Relaxed surfaces of NiCoCr4S8 (F-43m)

Miller indices refer to the conventional cell with roughly a = 9.8 Å. A slab's termination, or an adsorbate's site, needn't be the most stable one. Unless it was free, the lattice is the bulk crystal's, which may come from another functional.

A (310) slab (6 Co, 24 Cr, 6 Ni and 48 S atoms, net moment 42 μB), relaxed in r2SCAN:
84
Lattice="9.7633 0 0 0 15.628 0 0 0 23.8833" pbc="T T F"
S 8.112 0.551 7.18
S 2.433 0.222 7.317
S 0.281 3.164 7.763
S 5.541 10.419 7.933
Cr 0.475 0.881 8.002
S 0.198 10.375 8.054
S 5.377 2.693 8.209
Cr 7.723 2.616 8.253
Cr 7.651 10.643 8.362
S 2.974 5.084 8.702
S 7.57 4.893 8.81
S 2.796 12.735 8.759
Co 7.441 15.004 8.928
Cr 0.498 12.522 8.964
S 7.895 12.781 8.966
Cr 5.234 4.896 9.11
Ni 9.746 5.208 9.079
S 5.24 7.215 9.439
Co 1.749 3.356 9.476
Ni 4.183 11.174 9.471
Cr 2.873 14.979 9.453
S 0.565 7.29 9.649
S 0.517 14.816 9.601
Cr 2.945 7.171 9.741
S 5.28 15.193 9.655
S 2.836 9.509 10.336
S 2.868 1.633 10.389
Cr 5.22 1.819 10.4
Cr 0.41 9.59 10.357
S 7.803 9.737 10.427
S 7.603 1.956 10.457
Ni 8.911 0.238 10.935
Co 6.484 8.014 11.103
S 0.386 11.84 11.138
S 5.292 4.098 11.234
S 0.366 4.239 11.154
Cr 7.666 4.215 11.214
S 5.379 12.035 11.254
Cr 7.778 11.987 11.258
S 2.951 14.393 11.848
S 2.834 6.577 11.95
Cr 5.331 14.328 11.901
S 7.715 14.268 11.933
Cr 0.449 6.516 11.982
S 7.833 6.451 12.035
S 0.41 1.118 12.649
S 0.498 8.809 12.629
Cr 2.897 8.857 12.625
Cr 2.785 1.002 12.669
S 5.248 0.978 12.729
S 5.267 9.004 12.745
Co 1.602 12.83 12.781
Ni 4.029 4.979 12.949
S 2.722 3.261 13.426
Cr 0.338 3.397 13.483
S 7.749 3.583 13.494
S 2.922 11.107 13.456
Cr 5.291 11.255 13.526
S 7.717 11.335 13.547
Cr 7.827 13.673 14.142
S 0.398 5.651 14.229
S 5.447 13.555 14.235
S 5.399 6.028 14.283
Co 6.631 1.86 14.407
Cr 7.755 5.866 14.43
Ni 9.065 9.67 14.413
S 0.358 13.629 14.445
Ni 4.865 0.008 14.804
Cr 0.352 0.32 14.773
S 3.014 8.063 14.917
Cr 5.38 8.322 14.919
Co 2.559 5.84 14.956
S 2.688 0.323 15.073
S 7.678 8.11 15.125
S 7.856 0.133 15.182
Cr 2.769 10.201 15.522
Cr 2.841 2.601 15.63
S 0.495 2.523 15.674
S 5.08 10.469 15.83
Cr 5.357 4.335 15.882
S 0.659 10.425 15.95
S 5.162 2.052 16.12
S 7.315 4.994 16.566
S 3.23 4.665 16.703

A (310) slab with CO added as an adsorbate (1 C, 6 Co, 24 Cr, 6 Ni, 1 O and 48 S atoms, net moment 42 μB), relaxed in r2SCAN with the first 45 atoms held:
86
Lattice="9.7633 0 0 0 15.628 0 0 0 23.8833" pbc="T T F"
S 8.129 0.518 5.913
S 2.365 0.09 5.978
S 0.322 3.069 6.58
Cr 0.483 0.794 6.735
S 5.522 10.543 6.654
S 0.213 10.388 6.822
S 5.399 2.694 6.934
Cr 7.75 2.595 7.005
Cr 7.646 10.615 7.1
S 2.974 5.099 7.439
S 2.793 12.75 7.501
S 7.59 4.874 7.561
Cr 0.51 12.529 7.729
S 7.91 12.767 7.702
Co 7.45 14.995 7.675
Cr 5.245 4.902 7.836
Ni 9.752 5.201 7.864
S 5.241 7.22 8.176
Ni 4.166 11.175 8.226
Cr 2.864 14.998 8.197
Co 1.772 3.4 8.276
S 0.559 7.286 8.411
S 0.499 14.832 8.387
S 5.277 15.193 8.384
Cr 2.942 7.184 8.49
S 2.876 1.644 9.125
Cr 5.229 1.822 9.128
S 2.818 9.514 9.098
Cr 0.397 9.586 9.119
S 7.609 1.954 9.212
S 7.792 9.73 9.177
Ni 8.897 0.245 9.721
Co 6.477 8.012 9.85
S 0.37 4.239 9.936
S 0.378 11.838 9.898
S 5.295 4.1 9.963
Cr 7.67 4.211 9.973
S 5.372 12.041 9.988
Cr 7.769 11.988 9.996
Cr 5.326 14.327 10.634
S 2.941 14.397 10.579
Cr 0.444 6.518 10.749
S 2.826 6.583 10.697
S 7.708 14.261 10.686
S 7.823 6.448 10.804
Cr 2.787 1.006 11.41
S 5.254 0.977 11.443
S 0.412 1.115 11.422
S 0.486 8.8 11.398
Cr 2.877 8.866 11.418
S 5.25 9.005 11.486
Co 1.598 12.837 11.526
Ni 4.013 4.964 11.649
S 2.723 3.263 12.164
S 2.899 11.125 12.22
Cr 0.349 3.395 12.253
S 7.762 3.565 12.255
Cr 5.275 11.258 12.259
S 7.69 11.328 12.279
Cr 7.816 13.656 12.894
S 0.4 5.652 12.996
S 5.387 5.992 12.978
S 5.435 13.562 12.98
Co 6.665 1.801 13.093
Ni 9.039 9.662 13.144
Cr 7.749 5.836 13.18
S 0.355 13.621 13.203
Ni 4.866 0.026 13.508
Cr 0.365 0.313 13.55
Cr 5.389 8.293 13.648
Co 2.584 5.879 13.679
S 3.031 8.115 13.734
S 2.709 0.351 13.824
S 7.674 8.076 13.869
S 7.855 0.109 13.952
S 0.518 2.525 14.448
Cr 2.87 2.636 14.371
Cr 2.732 10.357 14.354
S 5.136 10.427 14.528
Cr 5.365 4.445 14.654
S 5.211 2.179 14.778
S 0.58 10.199 14.767
C 2.722 12.122 15.327
S 7.228 5.151 15.422
S 3.246 4.722 15.456
O 2.727 13.07 15.941

A (310) slab (6 Co, 24 Cr, 6 Ni and 48 S atoms, net moment 42 μB), relaxed in r2SCAN with the first 45 atoms held:
84
Lattice="9.7633 0 0 0 15.628 0 0 0 23.8833" pbc="T T F"
S 8.129 0.518 5.913
S 2.365 0.09 5.978
S 0.322 3.069 6.58
Cr 0.483 0.794 6.735
S 5.522 10.543 6.654
S 0.213 10.388 6.822
S 5.399 2.694 6.934
Cr 7.75 2.595 7.005
Cr 7.646 10.615 7.1
S 2.974 5.099 7.439
S 2.793 12.75 7.501
S 7.59 4.874 7.561
Cr 0.51 12.529 7.729
S 7.91 12.767 7.702
Co 7.45 14.995 7.675
Cr 5.245 4.902 7.836
Ni 9.752 5.201 7.864
S 5.241 7.22 8.176
Ni 4.166 11.175 8.226
Cr 2.864 14.998 8.197
Co 1.772 3.4 8.276
S 0.559 7.286 8.411
S 0.499 14.832 8.387
S 5.277 15.193 8.384
Cr 2.942 7.184 8.49
S 2.876 1.644 9.125
Cr 5.229 1.822 9.128
S 2.818 9.514 9.098
Cr 0.397 9.586 9.119
S 7.609 1.954 9.212
S 7.792 9.73 9.177
Ni 8.897 0.245 9.721
Co 6.477 8.012 9.85
S 0.37 4.239 9.936
S 0.378 11.838 9.898
S 5.295 4.1 9.963
Cr 7.67 4.211 9.973
S 5.372 12.041 9.988
Cr 7.769 11.988 9.996
Cr 5.326 14.327 10.634
S 2.941 14.397 10.579
Cr 0.444 6.518 10.749
S 2.826 6.583 10.697
S 7.708 14.261 10.686
S 7.823 6.448 10.804
Cr 2.789 1.005 11.411
S 5.254 0.977 11.446
S 0.412 1.117 11.422
S 0.49 8.8 11.397
Cr 2.888 8.856 11.39
S 5.26 9.006 11.485
Co 1.596 12.831 11.535
Ni 4.014 4.97 11.659
S 2.725 3.263 12.171
S 2.908 11.116 12.203
Cr 0.346 3.395 12.256
S 7.756 3.573 12.259
Cr 5.275 11.26 12.265
S 7.696 11.332 12.285
Cr 7.821 13.661 12.893
S 0.395 5.652 13
S 5.381 6.006 12.993
S 5.44 13.561 12.972
Co 6.66 1.811 13.103
Cr 7.746 5.843 13.186
Ni 9.046 9.669 13.155
S 0.358 13.624 13.206
Ni 4.869 0.022 13.515
Cr 0.363 0.313 13.548
Co 2.568 5.848 13.707
S 3.032 8.075 13.684
Cr 5.396 8.312 13.652
S 2.708 0.344 13.821
S 7.676 8.09 13.889
S 7.854 0.113 13.951
Cr 2.755 10.227 14.281
S 0.515 2.522 14.449
Cr 2.868 2.623 14.377
S 5.09 10.451 14.558
Cr 5.364 4.438 14.656
S 0.634 10.267 14.741
S 5.207 2.166 14.793
S 7.24 5.141 15.416
S 3.244 4.7 15.475

A (310) slab with CO added as an adsorbate (1 C, 6 Co, 24 Cr, 6 Ni, 1 O and 48 S atoms, net moment 42 μB), relaxed in HSE06+D4 with the first 45 atoms held:
86
Lattice="9.7633 0 0 0 15.628 0 0 0 23.8833" pbc="T T F"
S 8.129 0.518 5.913
S 2.365 0.09 5.978
S 0.322 3.069 6.58
Cr 0.483 0.794 6.735
S 5.522 10.543 6.654
S 0.213 10.388 6.822
S 5.399 2.694 6.934
Cr 7.75 2.595 7.005
Cr 7.646 10.615 7.1
S 2.974 5.099 7.439
S 2.793 12.75 7.501
S 7.59 4.874 7.561
Cr 0.51 12.529 7.729
S 7.91 12.767 7.702
Co 7.45 14.995 7.675
Cr 5.245 4.902 7.836
Ni 9.752 5.201 7.864
S 5.241 7.22 8.176
Ni 4.166 11.175 8.226
Cr 2.864 14.998 8.197
Co 1.772 3.4 8.276
S 0.559 7.286 8.411
S 0.499 14.832 8.387
S 5.277 15.193 8.384
Cr 2.942 7.184 8.49
S 2.876 1.644 9.125
Cr 5.229 1.822 9.128
S 2.818 9.514 9.098
Cr 0.397 9.586 9.119
S 7.609 1.954 9.212
S 7.792 9.73 9.177
Ni 8.897 0.245 9.721
Co 6.477 8.012 9.85
S 0.37 4.239 9.936
S 0.378 11.838 9.898
S 5.295 4.1 9.963
Cr 7.67 4.211 9.973
S 5.372 12.041 9.988
Cr 7.769 11.988 9.996
Cr 5.326 14.327 10.634
S 2.941 14.397 10.579
Cr 0.444 6.518 10.749
S 2.826 6.583 10.697
S 7.708 14.261 10.686
S 7.823 6.448 10.804
Cr 2.77 1.003 11.399
S 5.205 0.96 11.444
S 0.49 8.79 11.382
Cr 2.865 8.86 11.402
S 0.418 1.122 11.457
S 5.225 8.998 11.502
Ni 4.027 4.947 11.62
Co 1.6 12.828 11.555
S 2.715 3.236 12.186
Cr 0.367 3.386 12.249
S 7.785 3.607 12.233
S 2.923 11.093 12.236
Cr 5.282 11.229 12.232
S 7.676 11.321 12.252
S 5.417 13.528 12.92
Cr 7.799 13.623 12.89
Co 6.678 1.84 13.033
S 0.369 5.649 12.969
S 5.389 6.013 12.98
Cr 7.737 5.862 13.115
Ni 9.11 9.695 13.233
S 0.321 13.628 13.245
Cr 0.342 0.299 13.586
Co 2.519 5.946 13.717
S 3.019 8.16 13.702
Cr 5.378 8.294 13.663
Ni 4.91 15.565 13.662
S 2.708 0.361 13.761
S 7.653 8.051 13.925
S 7.819 0.096 13.955
S 0.513 2.538 14.44
Cr 2.865 2.617 14.393
Cr 2.725 10.37 14.403
S 5.135 10.445 14.498
Cr 5.415 4.438 14.617
S 5.207 2.15 14.809
S 0.603 10.173 14.977
C 2.665 12.206 15.302
S 3.304 4.704 15.446
S 7.226 5.24 15.406
O 2.641 13.185 15.85

A (310) slab with N added as an adsorbate (6 Co, 24 Cr, 1 N, 6 Ni and 48 S atoms, net moment 41 μB), relaxed in RPBE with the first 53 atoms held:
85
Lattice="9.9072 0 0 0 15.6527 0 0 0 23.7554" pbc="T T F"
S 3.981 1.74 5.704
S 8.032 1.25 5.813
Cr 6.106 1.877 6.532
S 6.031 4.096 6.604
S 1.621 11.876 6.569
S 5.924 11.79 6.698
S 1.327 3.926 6.841
Cr 3.698 3.752 6.971
Cr 3.671 12.132 7.148
S 8.755 6.364 7.349
S 3.482 6.077 7.404
S 8.549 14.047 7.512
Co 3.379 0.788 7.584
Cr 1.135 6.122 7.749
Cr 6.252 13.867 7.752
S 3.881 14.254 7.754
Cr 8.63 0.682 8.078
S 1.155 8.455 8.06
Ni 0.156 12.516 8.111
Co 7.422 4.774 8.21
S 1.182 0.816 8.313
S 6.372 8.723 8.258
S 6.279 0.543 8.373
Cr 8.743 8.464 8.359
Ni 4.886 7.19 8.651
S 8.658 10.835 8.923
S 8.634 2.992 9.026
Cr 6.215 10.958 9.035
Cr 1.105 3.072 9.071
S 3.806 11.068 9.143
S 3.508 3.165 9.177
Ni 4.86 1.547 9.702
Co 2.436 9.347 9.657
S 6.056 5.572 9.839
S 1.199 5.369 9.898
Cr 3.57 5.421 9.936
S 6.176 13.212 9.937
S 1.357 13.322 9.947
Cr 3.773 13.311 10.044
S 8.729 0.049 10.649
S 3.775 7.779 10.606
S 8.615 7.882 10.56
Cr 1.283 15.603 10.551
Cr 6.237 7.878 10.705
S 3.661 15.599 10.695
Cr 8.726 10.17 11.212
Cr 8.524 2.407 11.319
S 6.311 10.159 11.309
S 1.222 10.269 11.319
S 1.102 2.256 11.417
S 6.152 2.459 11.358
Ni 9.814 6.281 11.553
Co 7.39 14.134 11.599
S 8.468 4.659 12.086
S 8.759 12.428 12.147
S 3.686 4.817 12.224
Cr 6.065 4.75 12.186
Cr 1.278 12.523 12.205
S 3.69 12.635 12.319
Ni 9.845 0.638 12.606
S 6.147 7.008 12.941
S 1.33 7.23 12.895
Cr 3.788 15.018 12.897
S 1.417 14.751 13.004
Co 2.464 3.047 13.054
Ni 5.06 10.936 13.084
Cr 3.69 7.113 13.161
S 6.106 15.029 13.191
Cr 6.089 1.707 13.506
Cr 1.317 9.543 13.474
S 8.838 9.278 13.562
Co 8.344 7.057 13.671
S 3.585 9.406 13.696
S 8.435 1.749 13.849
S 3.802 1.46 13.911
Cr 8.343 11.391 14.136
Cr 8.651 4.073 14.295
S 6.281 3.901 14.419
S 1.217 11.638 14.643
S 1.076 3.706 14.675
Cr 1.175 5.921 14.752
S 6.345 11.544 14.769
N 9.548 11.925 15.21
S 3.115 6.551 15.438
S 8.945 6.093 15.551

A (310) slab (6 Co, 24 Cr, 6 Ni and 48 S atoms, net moment 42 μB), relaxed in RPBE with the first 53 atoms held:
84
Lattice="9.9072 0 0 0 15.6527 0 0 0 23.7554" pbc="T T F"
S 3.981 1.74 5.704
S 8.032 1.25 5.813
Cr 6.106 1.877 6.532
S 6.031 4.096 6.604
S 1.621 11.876 6.569
S 5.924 11.79 6.698
S 1.327 3.926 6.841
Cr 3.698 3.752 6.971
Cr 3.671 12.132 7.148
S 8.755 6.364 7.349
S 3.482 6.077 7.404
S 8.549 14.047 7.512
Co 3.379 0.788 7.584
Cr 1.135 6.122 7.749
Cr 6.252 13.867 7.752
S 3.881 14.254 7.754
Cr 8.63 0.682 8.078
S 1.155 8.455 8.06
Ni 0.156 12.516 8.111
Co 7.422 4.774 8.21
S 1.182 0.816 8.313
S 6.372 8.723 8.258
S 6.279 0.543 8.373
Cr 8.743 8.464 8.359
Ni 4.886 7.19 8.651
S 8.658 10.835 8.923
S 8.634 2.992 9.026
Cr 6.215 10.958 9.035
Cr 1.105 3.072 9.071
S 3.806 11.068 9.143
S 3.508 3.165 9.177
Ni 4.86 1.547 9.702
Co 2.436 9.347 9.657
S 6.056 5.572 9.839
S 1.199 5.369 9.898
Cr 3.57 5.421 9.936
S 6.176 13.212 9.937
S 1.357 13.322 9.947
Cr 3.773 13.311 10.044
S 8.729 0.049 10.649
S 3.775 7.779 10.606
S 8.615 7.882 10.56
Cr 1.283 15.603 10.551
Cr 6.237 7.878 10.705
S 3.661 15.599 10.695
Cr 8.726 10.17 11.212
Cr 8.524 2.407 11.319
S 6.311 10.159 11.309
S 1.222 10.269 11.319
S 1.102 2.256 11.417
S 6.152 2.459 11.358
Ni 9.814 6.281 11.553
Co 7.39 14.134 11.599
S 8.462 4.663 12.079
S 8.76 12.414 12.111
S 3.681 4.836 12.229
Cr 6.059 4.756 12.185
Cr 1.262 12.523 12.222
S 3.705 12.646 12.332
Ni 9.84 0.638 12.604
S 6.137 7.012 12.943
S 1.325 7.284 12.882
Cr 3.79 15.017 12.896
Co 2.469 3.054 13.045
S 1.419 14.758 12.998
Ni 5.11 10.965 13.144
Cr 3.678 7.146 13.177
S 6.109 15.027 13.196
Cr 6.089 1.706 13.506
S 8.837 9.234 13.502
Cr 1.301 9.613 13.504
Co 8.332 7.048 13.676
S 3.597 9.433 13.742
S 3.802 1.463 13.907
S 8.436 1.751 13.851
Cr 8.625 11.357 14.109
Cr 8.652 4.076 14.286
S 6.28 3.902 14.415
S 0.973 11.691 14.558
S 1.078 3.733 14.652
Cr 1.154 5.952 14.725
S 6.573 11.605 14.685
S 3.08 6.579 15.442
S 8.934 6.089 15.553

A (310) slab with H added as an adsorbate (6 Co, 24 Cr, 1 H, 6 Ni and 48 S atoms, net moment 43 μB), relaxed in r2SCAN with the first 45 atoms held:
85
Lattice="9.7633 0 0 0 15.628 0 0 0 23.8833" pbc="T T F"
S 8.129 0.518 5.913
S 2.365 0.09 5.978
S 0.322 3.069 6.58
Cr 0.483 0.794 6.735
S 5.522 10.543 6.654
S 0.213 10.388 6.822
S 5.399 2.694 6.934
Cr 7.75 2.595 7.005
Cr 7.646 10.615 7.1
S 2.974 5.099 7.439
S 2.793 12.75 7.501
S 7.59 4.874 7.561
Cr 0.51 12.529 7.729
S 7.91 12.767 7.702
Co 7.45 14.995 7.675
Cr 5.245 4.902 7.836
Ni 9.752 5.201 7.864
S 5.241 7.22 8.176
Ni 4.166 11.175 8.226
Cr 2.864 14.998 8.197
Co 1.772 3.4 8.276
S 0.559 7.286 8.411
S 0.499 14.832 8.387
S 5.277 15.193 8.384
Cr 2.942 7.184 8.49
S 2.876 1.644 9.125
Cr 5.229 1.822 9.128
S 2.818 9.514 9.098
Cr 0.397 9.586 9.119
S 7.609 1.954 9.212
S 7.792 9.73 9.177
Ni 8.897 0.245 9.721
Co 6.477 8.012 9.85
S 0.37 4.239 9.936
S 0.378 11.838 9.898
S 5.295 4.1 9.963
Cr 7.67 4.211 9.973
S 5.372 12.041 9.988
Cr 7.769 11.988 9.996
Cr 5.326 14.327 10.634
S 2.941 14.397 10.579
Cr 0.444 6.518 10.749
S 2.826 6.583 10.697
S 7.708 14.261 10.686
S 7.823 6.448 10.804
Cr 2.785 1.001 11.41
S 0.41 1.118 11.417
S 0.489 8.802 11.4
Cr 2.884 8.858 11.388
S 5.242 0.976 11.452
S 5.258 9.014 11.476
Co 1.593 12.833 11.532
Ni 4.02 4.979 11.688
S 2.745 3.254 12.182
S 2.906 11.118 12.202
Cr 0.353 3.392 12.257
S 7.742 3.571 12.273
Cr 5.274 11.262 12.262
S 7.694 11.329 12.286
Cr 7.813 13.656 12.891
S 0.401 5.651 12.997
S 5.4 6.052 12.999
S 5.434 13.557 12.967
Co 6.632 1.811 13.11
Cr 7.761 5.873 13.135
Ni 9.055 9.679 13.163
S 0.347 13.61 13.205
Ni 4.866 0.009 13.543
Cr 0.35 0.295 13.534
Cr 5.397 8.336 13.644
Co 2.573 5.855 13.691
S 3.035 8.083 13.685
S 2.688 0.302 13.802
S 7.849 0.114 13.945
S 7.679 8.091 13.888
Cr 2.763 10.238 14.283
Cr 2.853 2.566 14.386
S 0.504 2.501 14.454
Cr 5.288 4.275 14.463
S 5.092 10.47 14.565
S 0.643 10.271 14.749
S 5.197 2.018 14.876
S 3.252 4.652 15.42
S 7.286 5.073 15.415
H 7.971 3.909 15.469

A (310) slab with H added as an adsorbate (6 Co, 24 Cr, 1 H, 6 Ni and 48 S atoms, net moment 43 μB), relaxed in HSE06+D4 with the first 45 atoms held:
85
Lattice="9.7633 0 0 0 15.628 0 0 0 23.8833" pbc="T T F"
S 8.129 0.518 5.913
S 2.365 0.09 5.978
S 0.322 3.069 6.58
Cr 0.483 0.794 6.735
S 5.522 10.543 6.654
S 0.213 10.388 6.822
S 5.399 2.694 6.934
Cr 7.75 2.595 7.005
Cr 7.646 10.615 7.1
S 2.974 5.099 7.439
S 2.793 12.75 7.501
S 7.59 4.874 7.561
Cr 0.51 12.529 7.729
S 7.91 12.767 7.702
Co 7.45 14.995 7.675
Cr 5.245 4.902 7.836
Ni 9.752 5.201 7.864
S 5.241 7.22 8.176
Ni 4.166 11.175 8.226
Cr 2.864 14.998 8.197
Co 1.772 3.4 8.276
S 0.559 7.286 8.411
S 0.499 14.832 8.387
S 5.277 15.193 8.384
Cr 2.942 7.184 8.49
S 2.876 1.644 9.125
Cr 5.229 1.822 9.128
S 2.818 9.514 9.098
Cr 0.397 9.586 9.119
S 7.609 1.954 9.212
S 7.792 9.73 9.177
Ni 8.897 0.245 9.721
Co 6.477 8.012 9.85
S 0.37 4.239 9.936
S 0.378 11.838 9.898
S 5.295 4.1 9.963
Cr 7.67 4.211 9.973
S 5.372 12.041 9.988
Cr 7.769 11.988 9.996
Cr 5.326 14.327 10.634
S 2.941 14.397 10.579
Cr 0.444 6.518 10.749
S 2.826 6.583 10.697
S 7.708 14.261 10.686
S 7.823 6.448 10.804
Cr 2.769 0.999 11.398
S 5.199 0.96 11.447
S 0.491 8.791 11.379
Cr 2.867 8.856 11.393
S 0.415 1.121 11.455
S 5.225 9.001 11.499
Ni 4.042 4.966 11.644
Co 1.595 12.828 11.563
S 2.722 3.234 12.199
S 7.766 3.611 12.247
S 2.921 11.091 12.223
Cr 5.275 11.235 12.233
S 7.674 11.318 12.249
Cr 0.361 3.381 12.251
S 5.417 13.529 12.909
Cr 7.796 13.614 12.888
Co 6.659 1.825 13.036
S 0.374 5.647 12.968
S 5.404 6.032 13.046
Cr 7.755 5.901 13.114
Ni 9.124 9.715 13.229
S 0.317 13.609 13.263
Cr 0.332 0.272 13.576
S 2.705 0.318 13.738
Co 2.51 5.931 13.741
S 3.033 8.142 13.692
Cr 5.402 8.322 13.667
Ni 4.942 15.572 13.657
S 7.669 8.083 13.919
S 7.804 0.089 13.957
S 0.497 2.512 14.439
Cr 2.844 2.559 14.396
Cr 2.701 10.289 14.36
Cr 5.339 4.303 14.547
S 5.094 10.473 14.5
S 5.185 2.023 14.856
S 0.626 10.19 15.001
S 3.277 4.638 15.442
S 7.338 5.105 15.406
H 7.973 3.912 15.456

A (310) slab with H added as an adsorbate (6 Co, 24 Cr, 1 H, 6 Ni and 48 S atoms, net moment 43 μB), relaxed in RPBE with the first 53 atoms held:
85
Lattice="9.9072 0 0 0 15.6527 0 0 0 23.7554" pbc="T T F"
S 3.981 1.74 5.704
S 8.032 1.25 5.813
Cr 6.106 1.877 6.532
S 6.031 4.096 6.604
S 1.621 11.876 6.569
S 5.924 11.79 6.698
S 1.327 3.926 6.841
Cr 3.698 3.752 6.971
Cr 3.671 12.132 7.148
S 8.755 6.364 7.349
S 3.482 6.077 7.404
S 8.549 14.047 7.512
Co 3.379 0.788 7.584
Cr 1.135 6.122 7.749
Cr 6.252 13.867 7.752
S 3.881 14.254 7.754
Cr 8.63 0.682 8.078
S 1.155 8.455 8.06
Ni 0.156 12.516 8.111
Co 7.422 4.774 8.21
S 1.182 0.816 8.313
S 6.372 8.723 8.258
S 6.279 0.543 8.373
Cr 8.743 8.464 8.359
Ni 4.886 7.19 8.651
S 8.658 10.835 8.923
S 8.634 2.992 9.026
Cr 6.215 10.958 9.035
Cr 1.105 3.072 9.071
S 3.806 11.068 9.143
S 3.508 3.165 9.177
Ni 4.86 1.547 9.702
Co 2.436 9.347 9.657
S 6.056 5.572 9.839
S 1.199 5.369 9.898
Cr 3.57 5.421 9.936
S 6.176 13.212 9.937
S 1.357 13.322 9.947
Cr 3.773 13.311 10.044
S 8.729 0.049 10.649
S 3.775 7.779 10.606
S 8.615 7.882 10.56
Cr 1.283 15.603 10.551
Cr 6.237 7.878 10.705
S 3.661 15.599 10.695
Cr 8.726 10.17 11.212
Cr 8.524 2.407 11.319
S 6.311 10.159 11.309
S 1.222 10.269 11.319
S 1.102 2.256 11.417
S 6.152 2.459 11.358
Ni 9.814 6.281 11.553
Co 7.39 14.134 11.599
S 8.463 4.66 12.075
S 8.746 12.432 12.138
S 3.681 4.825 12.226
Cr 6.061 4.751 12.181
Cr 1.263 12.526 12.209
S 3.692 12.635 12.317
Ni 9.844 0.637 12.604
S 6.14 7.007 12.941
S 1.329 7.268 12.877
Cr 3.792 15.018 12.894
Co 2.467 3.049 13.047
S 1.424 14.758 12.999
Ni 5.041 10.933 13.063
Cr 3.682 7.134 13.15
S 6.111 14.997 13.213
Cr 6.088 1.69 13.506
S 8.834 9.236 13.54
Cr 1.302 9.587 13.499
Co 8.333 7.054 13.671
S 3.591 9.417 13.722
S 3.8 1.458 13.909
S 8.435 1.745 13.851
Cr 8.735 11.377 14.165
Cr 8.649 4.07 14.283
S 6.278 3.888 14.41
S 1.063 11.682 14.546
S 1.075 3.729 14.653
Cr 1.148 5.948 14.73
S 6.478 11.653 14.79
S 3.084 6.577 15.431
S 8.924 6.086 15.549
H 6.332 10.549 15.565

A (310) slab with C added as an adsorbate (1 C, 6 Co, 24 Cr, 6 Ni and 48 S atoms, net moment 42 μB), relaxed in RPBE with the first 53 atoms held:
85
Lattice="9.9072 0 0 0 15.6527 0 0 0 23.7554" pbc="T T F"
S 3.981 1.74 5.704
S 8.032 1.25 5.813
Cr 6.106 1.877 6.532
S 6.031 4.096 6.604
S 1.621 11.876 6.569
S 5.924 11.79 6.698
S 1.327 3.926 6.841
Cr 3.698 3.752 6.971
Cr 3.671 12.132 7.148
S 8.755 6.364 7.349
S 3.482 6.077 7.404
S 8.549 14.047 7.512
Co 3.379 0.788 7.584
Cr 1.135 6.122 7.749
Cr 6.252 13.867 7.752
S 3.881 14.254 7.754
Cr 8.63 0.682 8.078
S 1.155 8.455 8.06
Ni 0.156 12.516 8.111
Co 7.422 4.774 8.21
S 1.182 0.816 8.313
S 6.372 8.723 8.258
S 6.279 0.543 8.373
Cr 8.743 8.464 8.359
Ni 4.886 7.19 8.651
S 8.658 10.835 8.923
S 8.634 2.992 9.026
Cr 6.215 10.958 9.035
Cr 1.105 3.072 9.071
S 3.806 11.068 9.143
S 3.508 3.165 9.177
Ni 4.86 1.547 9.702
Co 2.436 9.347 9.657
S 6.056 5.572 9.839
S 1.199 5.369 9.898
Cr 3.57 5.421 9.936
S 6.176 13.212 9.937
S 1.357 13.322 9.947
Cr 3.773 13.311 10.044
S 8.729 0.049 10.649
S 3.775 7.779 10.606
S 8.615 7.882 10.56
Cr 1.283 15.603 10.551
Cr 6.237 7.878 10.705
S 3.661 15.599 10.695
Cr 8.726 10.17 11.212
Cr 8.524 2.407 11.319
S 6.311 10.159 11.309
S 1.222 10.269 11.319
S 1.102 2.256 11.417
S 6.152 2.459 11.358
Ni 9.814 6.281 11.553
Co 7.39 14.134 11.599
S 8.45 4.659 12.075
S 8.78 12.428 12.085
Cr 6.04 4.771 12.195
Cr 1.282 12.488 12.244
S 3.651 4.898 12.262
S 3.752 12.658 12.35
Ni 9.834 0.62 12.598
S 1.278 7.319 12.8
S 6.115 7.026 12.941
Cr 3.781 15.036 12.895
Cr 3.619 7.267 13.039
S 1.419 14.745 12.998
Co 2.41 3.126 13.116
Ni 5.387 11.198 13.18
S 6.101 15.036 13.196
Cr 6.073 1.707 13.498
S 8.872 9.241 13.532
Co 8.314 7.06 13.641
Cr 1.321 9.559 13.581
S 3.822 9.556 13.628
S 8.424 1.733 13.836
S 3.783 1.502 13.872
Cr 8.606 11.386 14.081
Cr 8.638 4.053 14.279
S 6.274 3.895 14.418
Cr 1.09 5.871 14.587
C 2.722 8.576 14.581
S 0.944 11.665 14.585
S 1.065 3.637 14.827
S 6.654 11.67 14.901
S 3.024 7.054 15.395
S 8.917 6.06 15.495
